Relaxed structures from a DFT study of atomic Br adsorbed on bare NiSi(010), in the setting Pnma, whose b is the shortest axis

They can include metastable forms and reference structures, such as a clean host or a free molecule. Learned potentials proposed many of the starting structures, and made any amorphous part.

A slab (BrNi40Si40), relaxed in r2SCAN+rVV10 with the first 32 atoms held:
81
Lattice="10.1792 0 0 0 11.0949 0 0 0 24" pbc="T T F"
Si 4.181 0.468 5
Si 9.271 0.468 5
Si 1.636 2.305 5
Si 6.726 2.305 5
Ni 5.048 3.819 5
Ni 10.138 3.819 5
Ni 2.503 4.502 5
Ni 7.593 4.502 5
Si 4.181 6.016 5
Si 9.271 6.016 5
Si 1.636 7.853 5
Si 6.726 7.853 5
Ni 5.048 9.367 5
Ni 10.138 9.367 5
Ni 2.503 10.049 5
Ni 7.593 10.049 5
Ni 2.586 1.046 6.674
Ni 7.676 1.046 6.674
Ni 0.041 1.728 6.674
Ni 5.131 1.728 6.674
Si 3.453 3.242 6.674
Si 8.543 3.242 6.674
Si 0.908 5.079 6.674
Si 5.998 5.079 6.674
Ni 2.586 6.593 6.674
Ni 7.676 6.593 6.674
Ni 0.041 7.276 6.674
Ni 5.131 7.276 6.674
Si 3.453 8.79 6.674
Si 8.543 8.79 6.674
Si 0.908 10.627 6.674
Si 5.998 10.627 6.674
Si 4.181 0.299 8.201
Si 9.267 0.308 8.197
Si 1.633 2.475 8.192
Si 6.726 2.468 8.2
Ni 5.018 3.916 8.357
Ni 10.104 3.92 8.353
Ni 2.485 4.596 8.369
Ni 7.576 4.597 8.369
Si 4.172 6.112 8.417
Si 9.262 6.122 8.434
Si 1.616 7.756 8.411
Si 6.709 7.752 8.424
Ni 5.027 9.27 8.381
Ni 10.118 9.274 8.377
Ni 2.471 9.939 8.382
Ni 7.559 9.953 8.354
Ni 2.585 1.071 9.618
Ni 7.673 1.066 9.639
Ni 0.036 1.719 9.633
Ni 5.128 1.712 9.637
Si 3.424 3.162 9.918
Si 8.512 3.171 9.919
Si 0.882 10.718 9.911
Si 5.974 10.705 9.918
Si 0.94 5.002 10.165
Si 6.047 4.995 10.167
Ni 2.544 6.629 10.191
Ni 7.635 6.644 10.242
Ni 5.083 7.221 10.243
Si 3.446 8.836 10.204
Si 8.583 8.853 10.164
Ni 0.011 7.22 10.27
Ni 5.016 3.376 11.521
Ni 10.1 3.383 11.523
Ni 2.449 10.492 11.503
Ni 7.572 10.478 11.507
Si 4.261 0.855 11.585
Si 9.364 0.873 11.599
Si 1.719 1.893 11.591
Si 6.825 1.912 11.6
Ni 2.423 4.124 11.61
Ni 7.527 4.14 11.62
Si 4.129 5.542 11.591
Si 9.23 5.568 11.637
Si 6.676 8.308 11.614
Ni 4.967 9.722 11.593
Ni 10.068 9.737 11.593
Si 1.579 8.248 11.726
Br 1.964 7.533 13.841

A slab (BrNi40Si40), relaxed in rev-vdW-DF2 with the first 32 atoms held:
81
Lattice="10.2708 0 0 0 11.1947 0 0 0 24.216" pbc="T T F"
Si 4.219 0.472 5.045
Si 9.354 0.472 5.045
Si 1.651 2.326 5.045
Si 6.787 2.326 5.045
Ni 5.093 3.853 5.045
Ni 10.229 3.853 5.045
Ni 2.526 4.543 5.045
Ni 7.661 4.543 5.045
Si 4.219 6.07 5.045
Si 9.354 6.07 5.045
Si 1.651 7.924 5.045
Si 6.787 7.924 5.045
Ni 5.093 9.451 5.045
Ni 10.229 9.451 5.045
Ni 2.526 10.139 5.045
Ni 7.661 10.139 5.045
Ni 2.609 1.055 6.734
Ni 7.745 1.055 6.734
Ni 0.041 1.744 6.734
Ni 5.177 1.744 6.734
Si 3.484 3.271 6.734
Si 8.62 3.271 6.734
Si 0.916 5.125 6.734
Si 6.052 5.125 6.734
Ni 2.609 6.652 6.734
Ni 7.745 6.652 6.734
Ni 0.041 7.341 6.734
Ni 5.177 7.341 6.734
Si 3.484 8.869 6.734
Si 8.62 8.869 6.734
Si 0.916 10.723 6.734
Si 6.052 10.723 6.734
Si 4.208 5.92 8.288
Si 9.339 5.93 8.285
Si 1.638 8.075 8.279
Si 6.776 8.068 8.287
Ni 5.07 3.767 8.446
Ni 10.206 3.771 8.446
Ni 7.628 4.45 8.422
Ni 5.064 9.544 8.427
Ni 10.196 9.548 8.422
Ni 2.505 10.224 8.435
Ni 7.641 10.226 8.437
Si 4.195 0.565 8.484
Si 9.33 0.576 8.503
Si 1.613 2.233 8.476
Si 6.754 2.228 8.492
Ni 2.494 4.437 8.452
Ni 2.608 6.684 9.742
Ni 7.741 6.68 9.764
Ni 0.035 7.329 9.754
Ni 5.175 7.319 9.761
Si 0.901 5.21 9.994
Si 6.042 5.191 10.004
Si 3.469 8.8 10.004
Si 8.603 8.811 10.004
Si 8.657 3.332 10.239
Si 0.949 10.646 10.242
Si 6.1 10.642 10.244
Ni 2.566 1.089 10.254
Ni 7.704 1.103 10.312
Ni 0.01 1.689 10.344
Ni 5.13 1.692 10.312
Si 3.484 3.317 10.277
Ni 7.643 4.932 11.616
Ni 2.474 4.956 11.609
Ni 5.062 9.048 11.63
Ni 10.193 9.05 11.632
Si 4.161 0.038 11.703
Si 6.738 2.742 11.732
Ni 5.024 4.179 11.685
Ni 10.165 4.198 11.68
Si 4.309 6.409 11.708
Si 9.451 6.43 11.721
Si 1.737 7.552 11.716
Si 6.891 7.58 11.723
Ni 2.453 9.786 11.701
Ni 7.602 9.809 11.71
Si 9.313 0.058 11.751
Si 1.594 2.7 11.813
Br 2.015 1.942 13.93

A slab (BrNi40Si40), relaxed in vdW-DF2 with the first 32 atoms held:
81
Lattice="10.5823 0 0 0 11.5342 0 0 0 24.9504" pbc="T T F"
Si 4.347 0.486 5.198
Si 9.638 0.486 5.198
Si 1.701 2.396 5.198
Si 6.992 2.396 5.198
Ni 5.248 3.97 5.198
Ni 10.54 3.97 5.198
Ni 2.602 4.68 5.198
Ni 7.894 4.68 5.198
Si 4.347 6.254 5.198
Si 9.638 6.254 5.198
Si 1.701 8.164 5.198
Si 6.992 8.164 5.198
Ni 5.248 9.738 5.198
Ni 10.54 9.738 5.198
Ni 2.602 10.447 5.198
Ni 7.894 10.447 5.198
Ni 2.688 1.087 6.938
Ni 7.98 1.087 6.938
Ni 0.043 1.796 6.938
Ni 5.334 1.796 6.938
Si 3.59 3.37 6.938
Si 8.881 3.37 6.938
Si 0.944 5.28 6.938
Si 6.236 5.28 6.938
Ni 2.688 6.854 6.938
Ni 7.98 6.854 6.938
Ni 0.043 7.564 6.938
Ni 5.334 7.564 6.938
Si 3.59 9.138 6.938
Si 8.881 9.138 6.938
Si 0.944 11.048 6.938
Si 6.236 11.048 6.938
Si 6.96 2.407 8.647
Si 4.31 6.214 8.636
Si 9.598 6.226 8.63
Si 1.666 8.204 8.629
Si 6.959 8.203 8.629
Si 4.307 0.475 8.652
Si 9.618 0.489 8.679
Si 1.658 2.396 8.662
Ni 5.253 3.986 8.656
Ni 10.544 3.987 8.671
Ni 2.605 4.628 8.702
Ni 7.894 4.643 8.653
Ni 5.25 9.775 8.663
Ni 10.541 9.782 8.665
Ni 2.606 10.43 8.664
Ni 7.9 10.436 8.655
Ni 2.655 6.91 10.337
Ni 7.944 6.911 10.336
Ni -0.001 7.54 10.327
Ni 5.306 7.509 10.339
Ni 2.654 1.137 10.42
Ni 7.948 1.139 10.395
Ni 5.315 1.738 10.391
Si 3.626 3.303 10.429
Si 8.898 3.321 10.397
Si 6.26 5.326 10.37
Si 0.929 5.37 10.357
Si 3.608 9.077 10.374
Si 8.882 9.101 10.374
Si 0.969 11.08 10.417
Si 6.281 11.072 10.401
Ni 0.017 1.733 10.493
Ni 2.56 4.706 11.831
Ni 5.237 4.023 11.918
Ni 10.484 4.07 11.889
Ni 7.883 4.687 11.901
Ni 5.243 9.709 11.906
Ni 10.502 9.731 11.917
Ni 2.584 10.372 11.915
Ni 7.861 10.379 11.948
Si 4.346 0.294 12.001
Si 4.328 6.159 12.04
Si 9.583 0.328 12.087
Si 6.982 2.544 12.079
Si 1.645 2.577 12.107
Si 9.611 6.211 12.079
Si 1.672 8.245 12.055
Si 6.993 8.225 12.075
Br 1.911 1.794 14.306

A slab (BrNi40Si40), relaxed in RPBE with the first 32 atoms held:
81
Lattice="10.3644 0 0 0 11.2968 0 0 0 24.4368" pbc="T T F"
Si 4.257 0.476 5.091
Si 9.44 0.476 5.091
Si 1.666 2.347 5.091
Si 6.848 2.347 5.091
Ni 5.14 3.889 5.091
Ni 10.322 3.889 5.091
Ni 2.549 4.584 5.091
Ni 7.731 4.584 5.091
Si 4.257 6.125 5.091
Si 9.44 6.125 5.091
Si 1.666 7.996 5.091
Si 6.848 7.996 5.091
Ni 5.14 9.537 5.091
Ni 10.322 9.537 5.091
Ni 2.549 10.232 5.091
Ni 7.731 10.232 5.091
Ni 2.633 1.065 6.795
Ni 7.816 1.065 6.795
Ni 0.042 1.759 6.795
Ni 5.224 1.759 6.795
Si 3.516 3.301 6.795
Si 8.699 3.301 6.795
Si 0.924 5.171 6.795
Si 6.107 5.171 6.795
Ni 2.633 6.713 6.795
Ni 7.816 6.713 6.795
Ni 0.042 7.408 6.795
Ni 5.224 7.408 6.795
Si 3.516 8.95 6.795
Si 8.699 8.95 6.795
Si 0.924 10.82 6.795
Si 6.107 10.82 6.795
Si 4.25 5.927 8.328
Si 9.434 5.936 8.326
Si 1.659 8.19 8.322
Si 6.844 8.189 8.326
Ni 5.113 3.773 8.541
Ni 10.299 3.777 8.532
Ni 2.508 4.452 8.534
Ni 7.691 4.466 8.511
Ni 5.102 9.658 8.514
Ni 10.283 9.658 8.508
Ni 2.525 10.344 8.527
Ni 7.71 10.348 8.527
Si 4.24 0.592 8.572
Si 9.43 0.602 8.592
Si 1.642 2.23 8.569
Si 6.829 2.23 8.577
Ni 2.625 6.74 9.749
Ni 7.806 6.739 9.761
Ni 0.031 7.391 9.76
Ni 5.214 7.388 9.758
Si 0.896 5.264 10.073
Si 6.078 5.261 10.075
Si 3.481 8.86 10.077
Si 8.665 8.87 10.078
Ni 2.581 1.109 10.404
Ni 7.77 1.123 10.439
Ni 5.166 1.702 10.438
Si 3.502 3.357 10.403
Si 8.755 3.377 10.362
Si 0.966 10.731 10.363
Si 6.166 10.728 10.365
Ni 0.009 1.698 10.476
Ni 2.491 5.069 11.712
Ni 7.708 5.053 11.7
Ni 5.106 9.055 11.715
Ni 10.283 9.061 11.719
Si 6.787 2.844 11.777
Ni 5.055 4.285 11.798
Ni 10.256 4.298 11.81
Si 4.346 6.547 11.766
Si 9.542 6.558 11.781
Si 1.755 7.548 11.779
Si 6.953 7.566 11.782
Ni 2.468 9.807 11.826
Ni 7.664 9.824 11.834
Si 4.191 11.26 11.76
Si 9.386 11.285 11.81
Si 1.603 2.774 11.949
Br 1.974 2.127 14.127
